Relaxed structures: C2/c Li3TaO4(001) on Pm-3m SrZrO3(100)

1 cell of Li3TaO4(001) on 2 of SrZrO3(100), with [110] along [011]; the film is strained by −1.8% and −2.1% in the plane and +2.1% along its normal. The learned potential PET-MAD placed the film on the substrate, for up to three pairs of terminations. DFT then relaxed up to 6 Å on each side of the interface, with the rest of the substrate held and the rest of the film rigid, and the same atoms of each slab alone.

The interface (30 Li, 70 O, 10 Sr, 10 Ta and 10 Zr atoms), relaxed in r2SCAN+rVV10:
130
Lattice="4.1398 4.1398 0 -4.1398 4.1398 0 0 0 53.76" pbc="T T F"
O 2.052 2.053 6.687
O 2.052 6.193 6.687
Sr -4.128 4.151 6.998
Sr 0.012 4.151 6.998
Zr 2.069 2.069 8.712
Zr 2.069 6.209 8.712
O -0.002 2.063 8.769
O -2.073 4.137 8.769
O 2.067 4.137 8.769
O -0.002 6.203 8.769
O 2.069 2.069 10.844
O 2.069 6.209 10.844
Sr 0 4.137 10.905
Sr 0 8.277 10.905
Zr -2.07 2.07 12.9
O 0 2.07 12.9
Zr 2.07 2.07 12.9
O -2.07 4.14 12.9
O 2.07 4.14 12.9
O 0 6.21 12.9
Sr 0 0 14.97
O -2.07 2.07 14.97
O 2.07 2.07 14.97
Sr 0 4.14 14.97
Zr -2.07 2.07 17.04
O 0 2.07 17.04
Zr 2.07 2.07 17.04
O -2.07 4.14 17.04
O 2.07 4.14 17.04
O 0 6.21 17.04
Sr 0 0 19.109
O -2.07 2.07 19.109
O 2.07 2.07 19.109
Sr 0 4.14 19.109
O 0.001 5.751 20.996
O 2.514 4.143 21.143
O -2.491 4.142 21.196
Zr -2.05 6.212 21.162
Zr 2.05 6.2 21.163
O 0.002 2.473 21.317
O 1.676 6.153 23.212
O -1.671 6.258 23.211
Sr -0.003 8.207 23.245
Sr -0.016 4.239 23.255
O -0.005 2.047 24.827
O -2.057 4.141 25.035
Zr -1.998 2.079 25.193
Zr 1.987 2.064 25.19
O 2.042 4.142 25.192
O -0.004 6.228 25.561
O -1.993 6.216 27.349
Li 2.042 4.17 27.386
O 1.977 6.237 27.362
Ta -0.012 6.371 27.549
Li -0.005 1.907 27.718
Li -2.077 4.187 27.653
O -0.01 8.224 27.706
O -0.024 4.246 27.758
O 0.008 6.143 29.555
Li -2 2.012 29.721
O 0.014 2.155 29.667
Ta 0.147 4.035 29.699
Li 4.014 4.258 29.712
O 2.013 4.149 29.771
O -1.974 4.176 29.836
Li -2.038 6.229 29.826
O -0.097 4.186 31.693
Li -0.001 6.221 31.742
O -2.079 2.158 31.847
Ta -2.2 4.03 31.812
O -4.069 4.153 31.767
Li 2.204 4.298 31.813
Li -0.057 2.025 31.882
O -2.083 6.146 31.931
Li 0.072 4.234 33.827
O -2.042 4.263 33.791
Ta 2.216 2.233 33.906
O 2.072 4.103 33.864
Li 1.943 6.087 33.916
Li 0.015 0.042 34.008
O 0.101 2.081 34.032
O -0.055 6.26 33.959
O 1.976 2.09 35.888
Li -2.075 4.176 35.911
O -1.999 2.092 35.96
Ta -0.128 2.237 36.013
Li 0.153 6.09 36.003
O -0.005 0.118 36.131
O -0.021 4.107 36.054
Li 2.018 4.234 36.089
O 0.021 2.006 37.989
Li -1.995 6.164 38.028
Ta -3.994 4.025 38.106
Li -0.128 4.31 38.115
O 0.041 6.295 38.07
Li -2.044 2.087 38.208
O -2.124 4.173 38.16
O 2.179 4.168 38.231
Li 0.005 2.075 40.111
O 4.054 4.182 40.087
Ta 1.942 4.026 40.213
O 0.072 4.138 40.16
Li -1.915 4.314 40.202
O 2.087 2.158 40.258
O 2.059 6.139 40.33
Li -0.05 6.17 40.291
Li 0.085 0.098 42.207
O 2.101 4.251 42.183
Ta -1.923 2.235 42.307
O -2.035 4.111 42.267
Li 0.011 4.197 42.347
Li -2.162 6.108 42.321
O -0.052 2.097 42.356
O 0.125 6.221 42.441
Li 2.069 4.152 44.201
O 1.998 6.225 44.269
Li 0.149 1.922 44.44
Li -2.111 4.268 44.353
O -1.958 6.236 44.354
Ta -0.086 6.404 44.476
O -0.006 8.266 44.486
O 0.043 4.216 44.565
O 0.06 6.186 46.388
O 0.084 2.076 46.504
Ta 0.102 3.945 46.475
Li 3.839 4.309 46.618
Li -2.03 6.05 46.848
Li -2.1 2.133 46.87
O -1.657 4.151 47.097
O 1.885 4.21 47.05

The strained slab of C2/c Li3TaO4(001) alone (30 Li, 40 O and 10 Ta atoms), relaxed in r2SCAN+rVV10:
80
Lattice="4.1398 4.1398 0 -4.1398 4.1398 0 0 0 33.6" pbc="T T F"
O -1.871 6.193 6.811
O 1.668 6.248 6.751
Li -2.025 4.124 6.959
Li 2.049 4.345 6.988
Li 0.318 1.949 7.229
O 4.063 4.176 7.354
Ta -0.086 6.446 7.381
O -0.048 4.221 7.468
O -0.024 6.188 9.293
Li -0.131 0.188 9.42
O 0.019 2.137 9.375
Ta 0.102 3.998 9.379
O 1.973 4.165 9.507
Li 2.126 6.134 9.518
O -1.982 4.176 9.59
Li 2.083 2.103 9.659
O -0.109 4.183 11.414
O -4.073 4.159 11.508
Li 2.173 4.289 11.542
Li 0.001 6.207 11.51
O -2.088 2.152 11.591
Ta -2.201 4.027 11.558
Li -0.065 2.03 11.657
O -2.09 6.152 11.678
O -2.046 4.265 13.536
O 2.068 4.104 13.61
Li 0.068 4.236 13.573
Ta 2.212 2.235 13.652
Li 1.939 6.089 13.661
O -0.059 6.262 13.704
Li 0.011 0.044 13.754
O 0.097 2.082 13.777
O 1.972 2.092 15.634
O -2.003 2.094 15.706
Li -2.08 4.178 15.657
Li 0.149 6.092 15.749
Ta -0.132 2.239 15.759
O -0.025 4.109 15.799
Li 2.013 4.236 15.835
O -0.01 0.119 15.877
O 0.017 2.008 17.735
Li -1.999 6.166 17.773
O 0.037 6.297 17.815
Ta -3.998 4.027 17.852
O -2.128 4.175 17.905
Li -0.132 4.312 17.861
Li -2.048 2.089 17.954
O 2.175 4.17 17.977
O 4.049 4.184 19.833
Li 0.001 2.077 19.857
O 0.068 4.14 19.906
Li -1.92 4.316 19.948
O 2.083 2.16 20.004
Ta 1.937 4.028 19.959
Li -0.054 6.172 20.036
O 2.054 6.141 20.076
O 2.097 4.253 21.929
Li 0.08 0.1 21.953
O -2.04 4.113 22.012
O -0.056 2.099 22.102
Ta -1.927 2.237 22.053
Li 0.007 4.199 22.093
Li -2.166 6.11 22.066
O 0.121 6.223 22.186
Li 2.065 4.154 23.947
O 1.993 6.227 24.015
Li -2.116 4.27 24.099
O -1.962 6.238 24.099
Li 0.144 1.924 24.185
Ta -0.09 6.405 24.221
O -0.01 8.268 24.232
O 0.038 4.218 24.31
O 0.056 6.188 26.134
O 0.08 2.078 26.25
Ta 0.098 3.947 26.22
Li 3.835 4.311 26.364
Li -2.104 2.135 26.616
Li -2.034 6.052 26.594
O -1.661 4.153 26.843
O 1.881 4.212 26.796

The interface (30 Li, 70 O, 10 Sr, 10 Ta and 10 Zr atoms), relaxed in r2SCAN+rVV10:
130
Lattice="4.1398 4.1398 0 -4.1398 4.1398 0 0 0 53.76" pbc="T T F"
O 2.052 2.053 6.682
O 2.052 6.193 6.682
Sr -4.128 4.151 6.993
Sr 0.012 4.151 6.993
Zr 2.069 2.069 8.707
Zr 2.069 6.209 8.707
O -0.002 2.063 8.764
O -2.073 4.137 8.764
O 2.067 4.137 8.764
O -0.002 6.203 8.764
O 2.069 2.069 10.839
O 2.069 6.209 10.839
Sr 0 4.137 10.899
Sr 0 8.277 10.899
Zr -2.07 2.07 12.894
O 0 2.07 12.894
Zr 2.07 2.07 12.894
O -2.07 4.14 12.894
O 2.07 4.14 12.894
O 0 6.21 12.894
Sr 0 0 14.964
O -2.07 2.07 14.964
O 2.07 2.07 14.964
Sr 0 4.14 14.964
Zr -2.07 2.07 17.034
O 0 2.07 17.034
Zr 2.07 2.07 17.034
O -2.07 4.14 17.034
O 2.07 4.14 17.034
O 0 6.21 17.034
Sr 0 0 19.104
O -2.07 2.07 19.104
O 2.07 2.07 19.104
Sr 0 4.14 19.104
O -2.529 4.14 20.991
O 0.003 5.766 21.141
Zr -2.08 2.089 21.156
O 0.002 2.494 21.187
Zr -2.07 6.189 21.158
O 2.473 4.138 21.311
O -2.123 2.467 23.204
Sr -0.076 4.141 23.239
O -2.027 5.813 23.208
Sr -4.042 4.153 23.251
O 2.044 4.143 24.818
O -0.001 2.054 25.037
Zr 2.062 2.151 25.19
Zr 2.076 6.135 25.183
O -0.001 6.237 25.183
O -2.052 4.143 25.554
O -2.045 2.157 27.343
O -2.064 6.126 27.355
Li 0.03 6.233 27.386
Ta -1.91 4.137 27.543
Li 0.037 2.068 27.634
O -0.057 4.144 27.7
Li 1.904 4.169 27.719
O -4.032 4.16 27.754
O -2.137 4.135 29.551
O 2.157 4.128 29.663
Li 0.118 4.275 29.706
Li -2.041 6.183 29.715
Ta -0.102 8.136 29.697
O 0.003 1.978 29.833
Li 2.026 6.148 29.83
O 0.011 6.269 29.767
O 0.051 0.096 31.69
O 2.033 2.077 31.848
Ta 0.161 2.201 31.807
O 0.031 4.071 31.767
Li -1.987 4.202 31.751
Li -0.098 6.066 31.814
O -1.952 2.057 31.931
Li 2.106 4.151 31.875
O -0.075 2.058 33.788
Li -4.127 4.144 33.811
Ta -2.18 2.205 33.913
Li -1.898 6.057 33.903
O 0.089 6.2 33.86
O -2.072 4.075 33.954
Li -0.034 4.202 33.989
O 2.083 4.225 34.031
Li 0.093 1.992 35.928
O 2.109 6.113 35.889
Ta 2.234 3.993 36.007
Li -2.179 4.278 36.016
O -2.011 6.263 35.97
O 0.127 4.136 36.131
O 4.104 4.141 36.059
Li 0.044 6.194 36.108
O 2.002 4.15 37.987
Li 2.093 6.183 38.011
Ta -0.11 3.994 38.113
O -1.98 4.106 38.06
Li -3.967 4.282 38.102
O 0.035 2.126 38.158
Li -2.101 6.137 38.191
O 0.007 6.106 38.23
O 0.049 4.231 40.091
Li 2.164 4.202 40.127
Li -0.106 1.914 40.216
Ta 0.168 6.34 40.206
O 0.024 8.21 40.164
Li -2.033 4.149 40.308
O -1.947 6.188 40.332
O 2.037 6.228 40.259
Li 0.008 4.144 42.212
O -0.061 6.196 42.183
Li -0.032 0.068 42.341
Li -1.913 1.953 42.326
O 0.083 2.08 42.265
Ta 1.959 2.196 42.309
O 2.086 4.07 42.357
O -2.066 4.242 42.446
Li 0.15 6.162 44.193
O -2.039 6.125 44.271
Li 0.02 2.052 44.357
O -2.007 2.165 44.368
Li 1.932 4.264 44.442
Ta -1.867 4.042 44.481
O -0.008 4.171 44.485
O -4.057 4.12 44.566
O -2.089 4.197 46.391
O 2.074 4.048 46.502
Ta 3.942 4.067 46.478
Li 0.169 4.506 46.617
Li 1.866 2.06 46.832
Li -1.99 2.155 46.887
O -0.026 1.689 47.103
O 0.126 6.443 47.066

The strained slab of C2/c Li3TaO4(001) alone (30 Li, 40 O and 10 Ta atoms), relaxed in r2SCAN+rVV10:
80
Lattice="4.1398 4.1398 0 -4.1398 4.1398 0 0 0 33.6" pbc="T T F"
O -1.997 5.83 6.742
O -2.154 2.315 6.785
Li -0.036 6.308 6.93
Li 0.256 2.069 6.989
Li 1.952 4.514 7.233
O 0.036 4.048 7.357
Ta -1.83 4.074 7.377
O -4.073 4.203 7.466
O -2.104 4.127 9.289
Ta 3.983 4.045 9.374
O 2.125 4.172 9.374
Li 0.175 4.262 9.417
Li -2.039 6.192 9.515
O -0.016 6.309 9.496
O 0.014 1.986 9.592
Li 1.97 6.169 9.681
O 0.042 0.105 11.412
O 0.029 4.071 11.512
Li -1.995 4.206 11.522
Li -0.105 6.094 11.546
O 2.034 2.084 11.598
Ta 0.159 2.197 11.558
O -1.963 2.063 11.681
Li 2.112 4.146 11.654
O -0.084 2.06 13.539
Li 0.004 0.006 13.562
O 0.081 6.202 13.611
Ta -2.188 2.207 13.664
O -2.08 4.077 13.704
Li -0.042 4.204 13.74
Li -1.907 6.059 13.654
O 2.074 4.227 13.781
O 2.1 6.115 15.64
Li 0.085 1.994 15.678
O 2.121 2.125 15.72
Ta 2.226 3.995 15.757
O 4.096 4.143 15.81
Li -2.188 4.28 15.766
O 0.119 4.138 15.882
Li 0.036 6.197 15.859
O 1.994 4.152 17.738
O -1.988 4.108 17.811
Li 2.085 6.185 17.762
O 0.027 2.128 17.909
Ta -0.118 3.996 17.864
Li -3.975 4.284 17.853
Li -2.11 6.139 17.941
O -0.001 6.109 17.981
O 0.041 4.233 19.841
Li 2.156 4.204 19.878
O 0.015 8.212 19.915
Li -0.114 1.917 19.966
O 2.028 6.23 20.01
Ta 0.159 6.342 19.957
Li -2.041 4.152 20.059
O -1.956 6.19 20.083
O -0.07 6.198 21.934
O 0.075 2.082 22.015
Li 0 4.146 21.963
Li -0.04 0.07 22.092
Li -1.921 1.955 22.076
Ta 1.95 2.199 22.06
O 2.078 4.072 22.108
O -2.074 4.245 22.197
Li 0.142 6.164 23.944
O -2.047 6.127 24.022
Li 0.011 2.054 24.108
O -2.015 2.167 24.119
Ta -1.875 4.044 24.231
O -0.016 4.174 24.236
Li 1.924 4.266 24.193
O -4.065 4.122 24.317
O -2.097 4.2 26.141
Ta 3.934 4.069 26.228
O 2.066 4.05 26.252
Li 0.161 4.508 26.368
Li 1.858 2.062 26.582
Li -1.998 2.157 26.638
O 0.117 6.445 26.816
O -0.034 1.691 26.853

The interface (30 Li, 70 O, 10 Sr, 10 Ta and 10 Zr atoms), relaxed in r2SCAN+rVV10:
130
Lattice="4.1398 4.1398 0 -4.1398 4.1398 0 0 0 53.76" pbc="T T F"
O 0.002 2.064 6.788
O -2.064 4.136 6.787
O 2.075 4.136 6.787
Zr -2.072 6.205 6.775
O 0.002 6.204 6.788
Zr 2.068 6.205 6.775
Sr -0.008 4.134 8.608
Sr 4.132 4.134 8.608
O -2.065 2.068 8.728
O -2.065 6.208 8.728
Zr -2.069 2.069 10.82
O 0.004 2.07 10.815
O -2.056 4.139 10.817
O 2.084 4.139 10.817
Zr -2.069 6.209 10.82
O 0.004 6.21 10.815
Sr 0 0 12.866
O -2.07 2.07 12.866
O 2.07 2.07 12.866
Sr 0 4.14 12.866
Zr -2.07 2.07 14.936
O 0 2.07 14.936
Zr 2.07 2.07 14.936
O -2.07 4.14 14.936
O 2.07 4.14 14.936
O 0 6.21 14.936
Sr 0 0 17.005
O -2.07 2.07 17.005
O 2.07 2.07 17.005
Sr 0 4.14 17.005
Zr -2.07 2.07 19.075
O 0 2.07 19.075
Zr 2.07 2.07 19.075
O -2.07 4.14 19.075
O 2.07 4.14 19.075
O 0 6.21 19.075
Sr -4.032 4.126 21.089
Sr -0.063 4.195 21.097
O -1.959 6 21.149
O 1.919 6.355 21.141
O 0.024 2.51 22.995
O 2.527 4.125 22.975
Zr 2.033 2.088 23.169
Zr 2.048 6.159 23.238
O -2.434 4.156 23.38
O -0.013 5.82 23.401
Sr 4.017 4.117 25.135
O -1.667 1.916 25.176
Sr -0.235 3.962 25.188
O 1.898 2.364 25.302
Li -1.935 1.98 27.049
O -2.358 4.326 27.008
O -0.053 6.007 27.227
Ta -1.96 6.203 27.233
O 2.38 4.03 27.443
O 0.118 2.422 27.604
Li 0.202 7.867 27.843
Li 0.543 4.373 27.944
O -2.072 6.152 29.335
Ta -0.037 1.996 29.522
O -1.909 2.106 29.549
Li 2.298 4.026 29.532
O -4.031 4.237 29.647
Li -2.024 4.157 29.721
Li 0.199 6.285 29.701
O 0.119 4.109 29.753
O 0.149 2.195 31.535
Li -1.924 2.107 31.728
Ta 0.288 4.273 31.728
O 0.135 6.149 31.67
Li -1.895 6.26 31.651
Li 0.014 8.173 31.697
O -1.844 4.145 31.841
O 2.153 4.148 31.762
Li 0.12 2.079 33.719
O 0.032 4.133 33.696
Li 2.349 3.992 33.81
O -3.942 4.135 33.767
Ta -2.072 4.28 33.82
O -1.949 2.16 33.938
O -1.964 6.149 33.861
Li 0.074 6.277 33.896
O -1.923 4.048 35.797
Li 0.201 4.066 35.835
Ta -1.798 1.928 35.914
Li 2.068 2.213 35.923
O 2.237 4.198 35.877
O 0.072 2.075 35.967
Li -3.987 4.129 36.016
O 0.235 6.21 36.038
O -2.03 2.085 37.894
Li -1.939 4.118 37.919
Li 0.28 2.217 38.009
Ta -0.002 6.069 38.02
O -1.872 6.18 37.968
O -4.025 4.041 38.138
Li 2.146 4.072 38.098
O 0.143 4.2 38.066
Li -1.868 2.137 40.034
O 0.157 6.305 39.998
O 0.132 2.005 40.071
Li 0.002 3.989 40.123
Ta -3.864 4.275 40.114
O 2.3 4.123 40.239
O -1.995 4.163 40.166
Li -1.925 6.224 40.215
O -4.093 4.131 42.09
Li 0.116 6.218 42.12
Li 0.076 2.143 42.249
Li -1.805 4.027 42.233
O 0.191 4.155 42.172
Ta 2.066 4.271 42.217
O -1.946 2.005 42.264
O -1.958 6.317 42.354
Li -3.882 4.097 44.1
O 2.209 4.059 44.178
Li -2.1 2.199 44.349
Li 0.128 4.127 44.264
O -1.899 4.24 44.276
Ta -1.759 6.116 44.388
O 0.1 6.246 44.393
O 0.191 2.055 44.474
O -1.981 6.272 46.298
O -1.958 1.983 46.409
Ta -0.09 2.002 46.385
Li 0.277 6.58 46.525
Li 1.974 4.135 46.739
Li -1.882 4.23 46.795
O 0.234 0.238 46.973
O 0.082 3.764 47.01
